Relaxed structures from a DFT study of the reaction AsH3(g) + CH3* → AsH2* + CH4(g) (exchange with a surface group; the molecule's H atom bonds to the surface group's C atom, and the rest of the molecule stays on the surface) at a surface Ga atom on otherwise clean GaAs(111)A-2×2

They can include metastable forms and reference structures, such as a clean host or a free molecule. Learned potentials proposed many of the starting structures, and made any amorphous part.

A slab (As49CGa45H16), relaxed in r2SCAN+rVV10 with the first 33 atoms held:
111
Lattice="13.834 0 0 6.917 11.9806 0 0 0 27.5" pbc="T T F"
H 6.917 0 6
H 3.458 1.997 6
H 10.375 1.997 6
H 13.834 3.994 6
H 3.459 5.99 6
H 10.376 5.99 6
H 6.917 7.987 6
H 10.376 9.984 6
H 17.293 9.984 6
As 0 0 7.53
As 6.917 0 7.53
As 3.458 1.997 7.53
As 10.375 1.997 7.53
As 6.917 3.994 7.53
As 13.834 3.994 7.53
As 3.459 5.99 7.53
As 10.376 5.99 7.53
As 6.917 7.987 7.53
As 13.834 7.987 7.53
As 10.376 9.984 7.53
As 17.293 9.984 7.53
Ga 2.306 0 8.345
Ga 9.223 0 8.345
Ga 5.764 1.997 8.345
Ga 12.681 1.997 8.345
Ga 2.306 3.994 8.345
Ga 9.223 3.994 8.345
Ga 5.764 5.99 8.345
Ga 12.681 5.99 8.345
Ga 9.223 7.987 8.345
Ga 16.14 7.987 8.345
Ga 5.764 9.984 8.345
Ga 12.681 9.984 8.345
As 2.358 0.001 10.796
As 9.222 0.002 10.766
As 5.729 1.951 10.791
As 12.653 2.045 10.795
As 2.305 3.995 10.768
As 9.279 3.995 10.796
As 5.74 6.034 10.797
As 12.656 5.95 10.79
As 9.224 7.985 10.767
As 16.195 7.99 10.794
As 5.74 9.932 10.791
As 12.652 10.029 10.796
Ga 8.051 2.016 11.551
Ga 14.976 1.981 11.566
Ga 4.628 3.994 11.572
Ga 8.063 5.973 11.573
Ga 14.978 6.01 11.56
Ga 11.546 7.987 11.573
Ga 8.063 9.997 11.564
Ga 14.976 9.969 11.563
Ga 18.468 11.974 11.553
Ga 4.61 -0.001 11.722
Ga 11.535 4.003 11.717
Ga 4.613 7.984 11.721
As 8.053 1.986 14.001
As 14.993 2.016 14.022
As 4.608 3.993 14.026
As 8.089 6.001 14.027
As 14.993 5.98 14.01
As 11.502 7.964 14.024
As 8.078 9.966 14.019
As 14.988 9.998 14.018
As 18.437 11.966 14.006
As 11.538 4.013 14.133
As 4.613 7.982 14.14
As 11.523 11.978 14.141
Ga 0.007 -0.001 14.788
Ga 10.359 1.984 14.79
Ga 6.932 4.003 14.823
Ga 13.824 7.985 14.788
Ga 6.935 0.001 14.924
Ga 3.445 2.02 14.925
Ga 13.863 4.002 14.934
Ga 17.276 5.965 14.921
Ga 6.944 7.978 14.927
Ga 10.369 9.95 14.921
Ga 17.276 9.998 14.913
Ga 10.355 5.994 14.988
As 10.394 2.161 17.225
As 6.898 3.999 17.292
As 13.821 7.986 17.288
As 6.948 11.918 17.282
As 7.172 0.028 17.414
As 3.281 2.25 17.417
As 14.172 4.049 17.4
As 17.13 5.755 17.41
Ga 5.659 6.121 17.447
As 10.225 6.25 17.429
As 7.21 7.958 17.419
Ga 16.289 7.99 17.436
As 10.237 9.718 17.412
Ga 5.672 9.783 17.445
Ga 12.597 10.134 17.437
As 17.155 10.223 17.407
Ga 9.436 11.966 17.435
Ga 5.646 1.882 17.461
Ga 12.561 5.829 17.467
Ga 12.77 2.106 17.655
H 9.888 0.863 17.803
Ga 9.243 4.141 18.178
C 9.161 3.918 20.143
As 12.819 1.96 20.307
H 8.806 2.92 20.407
H 10.148 4.074 20.584
H 8.48 4.655 20.572
H 14.191 1.711 20.872
H 12.091 0.923 21.124
H 12.481 3.149 21.167

A slab (As49CGa45H16), relaxed in r2SCAN+rVV10 with the first 33 atoms held:
111
Lattice="13.834 0 0 6.917 11.9806 0 0 0 27.5" pbc="T T F"
H 6.917 0 6
H 3.458 1.997 6
H 10.375 1.997 6
H 13.834 3.994 6
H 3.459 5.99 6
H 10.376 5.99 6
H 6.917 7.987 6
H 10.376 9.984 6
H 17.293 9.984 6
As 0 0 7.53
As 6.917 0 7.53
As 3.458 1.997 7.53
As 10.375 1.997 7.53
As 6.917 3.994 7.53
As 13.834 3.994 7.53
As 3.459 5.99 7.53
As 10.376 5.99 7.53
As 6.917 7.987 7.53
As 13.834 7.987 7.53
As 10.376 9.984 7.53
As 17.293 9.984 7.53
Ga 2.306 0 8.345
Ga 9.223 0 8.345
Ga 5.764 1.997 8.345
Ga 12.681 1.997 8.345
Ga 2.306 3.994 8.345
Ga 9.223 3.994 8.345
Ga 5.764 5.99 8.345
Ga 12.681 5.99 8.345
Ga 9.223 7.987 8.345
Ga 16.14 7.987 8.345
Ga 5.764 9.984 8.345
Ga 12.681 9.984 8.345
As 9.221 0.002 10.766
As 5.73 1.952 10.793
As 12.653 2.045 10.793
As 2.305 3.995 10.768
As 9.278 3.996 10.795
As 5.737 6.035 10.794
As 12.656 5.952 10.791
As 9.224 7.985 10.768
As 16.193 7.989 10.796
As 5.74 9.933 10.793
As 12.652 10.028 10.796
As 9.277 11.979 10.794
Ga 1.144 1.978 11.558
Ga 8.053 2.017 11.552
Ga 4.628 3.996 11.572
Ga 8.059 5.974 11.568
Ga 14.977 6.008 11.566
Ga 11.545 7.988 11.579
Ga 8.063 9.998 11.566
Ga 14.975 9.969 11.563
Ga 18.467 11.976 11.552
Ga 11.535 4.003 11.715
Ga 4.611 7.985 11.721
Ga 11.529 11.979 11.722
As 1.163 2.013 14.01
As 8.054 1.989 14.004
As 4.607 3.994 14.026
As 8.086 6.003 14.017
As 14.991 5.979 14.021
As 11.498 7.959 14.03
As 8.081 9.964 14.023
As 14.985 9.996 14.017
As 18.436 11.968 14.006
As 11.538 4.015 14.13
As 4.612 7.982 14.14
As 11.524 11.977 14.141
Ga 0.009 0 14.782
Ga 10.362 1.99 14.793
Ga 6.931 4.009 14.821
Ga 13.819 7.985 14.795
Ga 6.937 0.002 14.923
Ga 3.447 2.019 14.92
Ga 13.862 3.991 14.929
Ga 17.276 5.965 14.927
Ga 6.944 7.976 14.926
Ga 10.373 9.949 14.927
Ga 17.274 9.999 14.908
Ga 10.346 5.986 14.99
As 10.405 2.158 17.247
As 6.901 4.01 17.291
As 13.827 8.004 17.286
As 6.952 11.927 17.295
Ga 2.527 0.001 17.437
As 7.182 0.046 17.412
As 3.286 2.265 17.407
As 14.188 4.041 17.395
As 17.135 5.769 17.42
As 10.217 6.242 17.405
As 7.214 7.973 17.419
Ga 16.29 8.004 17.441
As 10.248 9.732 17.423
Ga 5.667 9.792 17.439
Ga 12.608 10.154 17.446
As 17.153 10.235 17.399
Ga 5.65 1.894 17.456
Ga 12.795 2.121 17.465
Ga 5.665 6.134 17.453
Ga 12.57 5.842 17.64
H 9.966 0.817 17.784
Ga 9.239 4.153 18.192
C 9.159 3.897 20.151
As 12.728 6.196 20.311
H 8.556 3.02 20.394
H 10.161 3.747 20.556
H 8.714 4.772 20.628
H 12.119 7.467 20.842
H 14.064 6.345 20.996
H 12.114 5.276 21.338

A slab (As49CGa45H16), relaxed in r2SCAN+rVV10 with the first 33 atoms held:
111
Lattice="13.834 0 0 6.917 11.9806 0 0 0 27.5" pbc="T T F"
H 6.917 0 6
H 3.458 1.997 6
H 10.375 1.997 6
H 13.834 3.994 6
H 3.459 5.99 6
H 10.376 5.99 6
H 6.917 7.987 6
H 10.376 9.984 6
H 17.293 9.984 6
As 0 0 7.53
As 6.917 0 7.53
As 3.458 1.997 7.53
As 10.375 1.997 7.53
As 6.917 3.994 7.53
As 13.834 3.994 7.53
As 3.459 5.99 7.53
As 10.376 5.99 7.53
As 6.917 7.987 7.53
As 13.834 7.987 7.53
As 10.376 9.984 7.53
As 17.293 9.984 7.53
Ga 2.306 0 8.345
Ga 9.223 0 8.345
Ga 5.764 1.997 8.345
Ga 12.681 1.997 8.345
Ga 2.306 3.994 8.345
Ga 9.223 3.994 8.345
Ga 5.764 5.99 8.345
Ga 12.681 5.99 8.345
Ga 9.223 7.987 8.345
Ga 16.14 7.987 8.345
Ga 5.764 9.984 8.345
Ga 12.681 9.984 8.345
As 9.221 0.001 10.767
As 5.73 1.952 10.793
As 12.654 2.045 10.793
As 9.278 3.996 10.795
As 16.139 3.995 10.768
As 5.737 6.035 10.794
As 12.656 5.951 10.792
As 9.224 7.985 10.768
As 16.193 7.988 10.796
As 5.74 9.932 10.793
As 12.652 10.028 10.796
As 9.278 11.978 10.794
Ga 1.144 1.977 11.557
Ga 8.053 2.016 11.553
Ga 4.628 3.995 11.572
Ga 8.059 5.973 11.569
Ga 14.977 6.008 11.567
Ga 11.546 7.987 11.579
Ga 8.063 9.997 11.565
Ga 14.975 9.968 11.564
Ga 18.468 11.975 11.552
Ga 11.535 4.003 11.715
Ga 4.612 7.984 11.722
Ga 11.529 11.978 11.722
As 1.164 2.011 14.008
As 8.053 1.988 14.005
As 4.607 3.994 14.027
As 8.087 6.002 14.018
As 14.991 5.979 14.021
As 11.499 7.959 14.031
As 8.081 9.962 14.022
As 14.985 9.994 14.019
As 18.437 11.967 14.006
As 11.538 4.013 14.129
As 4.612 7.981 14.141
As 11.524 11.976 14.141
Ga 0.01 -0.001 14.781
Ga 10.361 1.989 14.793
Ga 6.932 4.009 14.822
Ga 13.819 7.984 14.799
Ga 6.937 0.001 14.925
Ga 3.448 2.019 14.919
Ga 13.862 3.988 14.924
Ga 17.275 5.965 14.928
Ga 6.943 7.975 14.926
Ga 10.373 9.948 14.926
Ga 17.274 9.998 14.909
Ga 10.348 5.985 14.99
As 10.403 2.158 17.247
As 6.902 4.01 17.292
As 13.827 8.003 17.291
As 6.953 11.926 17.293
Ga 2.527 0.002 17.435
As 7.183 0.043 17.414
As 3.288 2.266 17.407
As 14.188 4.036 17.389
As 17.134 5.769 17.422
As 10.22 6.244 17.405
As 7.214 7.971 17.419
Ga 16.291 8.005 17.443
As 10.245 9.732 17.422
Ga 5.668 9.79 17.438
Ga 12.606 10.152 17.447
As 17.155 10.235 17.4
Ga 5.651 1.892 17.457
Ga 12.793 2.118 17.462
Ga 5.665 6.132 17.454
Ga 12.572 5.839 17.636
H 9.964 0.816 17.783
Ga 9.241 4.157 18.192
C 9.172 3.902 20.152
As 12.751 6.099 20.322
H 8.502 3.078 20.406
H 10.166 3.666 20.539
H 8.811 4.81 20.64
H 14.088 6.361 20.969
H 12.014 7.233 20.988
H 12.31 5.026 21.288

A slab (As49Ga45H12), relaxed in r2SCAN+rVV10 with the first 33 atoms held:
106
Lattice="13.834 0 0 6.917 11.9806 0 0 0 27.5" pbc="T T F"
H 6.917 0 6
H 3.458 1.997 6
H 10.375 1.997 6
H 13.834 3.994 6
H 3.459 5.99 6
H 10.376 5.99 6
H 6.917 7.987 6
H 10.376 9.984 6
H 17.293 9.984 6
As 0 0 7.53
As 6.917 0 7.53
As 3.458 1.997 7.53
As 10.375 1.997 7.53
As 6.917 3.994 7.53
As 13.834 3.994 7.53
As 3.459 5.99 7.53
As 10.376 5.99 7.53
As 6.917 7.987 7.53
As 13.834 7.987 7.53
As 10.376 9.984 7.53
As 17.293 9.984 7.53
Ga 2.306 0 8.345
Ga 9.223 0 8.345
Ga 5.764 1.997 8.345
Ga 12.681 1.997 8.345
Ga 2.306 3.994 8.345
Ga 9.223 3.994 8.345
Ga 5.764 5.99 8.345
Ga 12.681 5.99 8.345
Ga 9.223 7.987 8.345
Ga 16.14 7.987 8.345
Ga 5.764 9.984 8.345
Ga 12.681 9.984 8.345
As 2.357 0.001 10.797
As 9.223 -0.001 10.766
As 5.73 1.95 10.792
As 12.655 2.045 10.795
As 9.278 3.994 10.795
As 16.137 3.994 10.768
As 12.659 5.949 10.791
As 5.736 6.035 10.795
As 9.223 7.987 10.767
As 16.194 7.985 10.795
As 5.741 9.931 10.792
As 12.656 10.031 10.795
Ga 1.143 1.982 11.573
Ga 8.052 2.013 11.552
Ga 4.627 3.993 11.568
Ga 8.06 5.973 11.562
Ga 14.979 6.006 11.575
Ga 11.548 7.988 11.563
Ga 8.062 9.999 11.57
Ga 14.98 9.965 11.565
Ga 18.469 11.974 11.553
Ga 11.534 4.003 11.714
Ga 4.611 7.986 11.722
Ga 11.525 11.979 11.722
As 8.058 1.98 14.006
As 14.989 2.017 14.027
As 4.589 3.992 14.024
As 8.077 6.006 14.017
As 14.982 5.956 14.025
As 11.517 7.99 14.016
As 8.072 9.978 14.022
As 14.998 9.989 14.019
As 18.446 11.958 14.004
As 11.542 4.011 14.13
As 4.611 7.982 14.14
As 11.522 11.978 14.14
Ga 13.839 0.014 14.822
Ga 10.373 1.976 14.787
Ga 6.912 3.998 14.789
Ga 13.839 7.975 14.796
Ga 3.439 2.013 14.933
Ga 10.363 6.017 14.922
Ga 17.268 5.971 14.927
Ga 6.942 7.99 14.926
Ga 10.359 9.959 14.928
Ga 17.285 9.998 14.929
Ga 13.854 11.969 14.915
Ga 13.85 3.976 14.986
As 10.489 2.103 17.24
As 6.845 3.994 17.3
As 13.834 7.974 17.294
As 6.929 11.968 17.29
As 3.294 2.241 17.423
As 14.136 3.993 17.429
As 17.132 5.747 17.418
Ga 5.647 6.18 17.442
As 10.246 6.318 17.407
As 7.23 7.969 17.413
Ga 16.311 7.996 17.45
As 10.245 9.733 17.414
Ga 12.606 10.111 17.441
As 17.187 10.226 17.417
As 14.114 11.973 17.404
Ga 5.643 1.806 17.452
Ga 9.264 4.153 17.481
Ga 12.6 5.803 17.476
Ga 5.722 9.826 17.47
Ga 9.389 11.964 17.459
H 9.575 1.036 17.792
Ga 12.799 2.084 18.163
H 12.059 0.518 20.511
As 12.524 1.965 20.584
H 13.971 1.535 20.77
